Relaxed structures: RbCeOSe

The amount of As in strained RbCeOSe was varied, by putting it in place of one Se atom in cells of 32 and 16 atoms. In each cell the atoms and the lattice normal to the strained plane relaxed.

RbCeOSe (Pmm2), under +1.2% of biaxial strain in the (001) plane (on the ordered crystal's own axes), spin-polarized, relaxed in PBEsol:
{"group": "Pmm2", "cell": {"a": 4.001, "b": 5.483, "c": 5.587}, "sites": [["Ce", "1a", 0, 0, 0.9762], ["O", "1c", 0.5, 0, 0.8174], ["Rb", "1d", 0.5, 0.5, 0.6068], ["Se", "1b", 0, 0.5, 0.1296]]}

As substituting for Se in RbCeOSe (Pmm2), under +1.2% of biaxial strain in the (001) plane (on the ordered crystal's own axes), 12.5% As, spin-polarized, relaxed in PBEsol:
{"group": "Imm2", "cell": {"a": 10.967, "b": 16.003, "c": 11.197}, "sites": [["As", "2a", 0, 0, 0.1855], ["Ce", "4c", 0.2463, 0, 0.2615], ["Ce", "4c", 0.2495, 0, 0.7653], ["Ce", "8e", 0.2497, 0.2497, 0.2608], ["O", "8e", 0.2494, 0.3742, 0.3416], ["O", "8e", 0.2495, 0.3735, 0.8409], ["Rb", "4d", 0, 0.1257, 0.4453], ["Rb", "4d", 0, 0.1263, 0.949], ["Rb", "4d", 0, 0.3747, 0.4472], ["Rb", "4d", 0, 0.3765, 0.9442], ["Se", "2a", 0, 0, 0.6857], ["Se", "2b", 0, 0.5, 0.1871], ["Se", "2b", 0, 0.5, 0.6849], ["Se", "4d", 0, 0.2498, 0.6848], ["Se", "4d", 0, 0.2534, 0.1847]]}

As substituting for Se in RbCeOSe (Pmm2), under +1.2% of biaxial strain in the (001) plane (on the ordered crystal's own axes), 25% As, spin-polarized, relaxed in PBEsol:
16
Lattice="8.0017 0 0 -4.0008 -5.4834 5.6121 4.0008 -5.4834 -5.6121" pbc="T T T"
Rb 1.985 -8.225 -2.206
Rb 6.017 -8.225 -2.206
Rb 2.009 -2.742 -2.203
Rb 5.993 -2.742 -2.203
O 2.014 -5.482 -1.02
O 5.987 -5.482 -1.02
Ce 4.001 -5.481 -0.145
Ce 8.002 -5.444 -0.127
Se 0 -8.225 0.72
Se 4.001 -8.225 0.732
As 0 -2.742 0.727
Se 4.001 -2.742 0.712
O -1.986 -5.485 4.592
O 1.986 -5.485 4.592
Ce 0 -5.486 5.467
Ce 4.001 -5.523 5.485
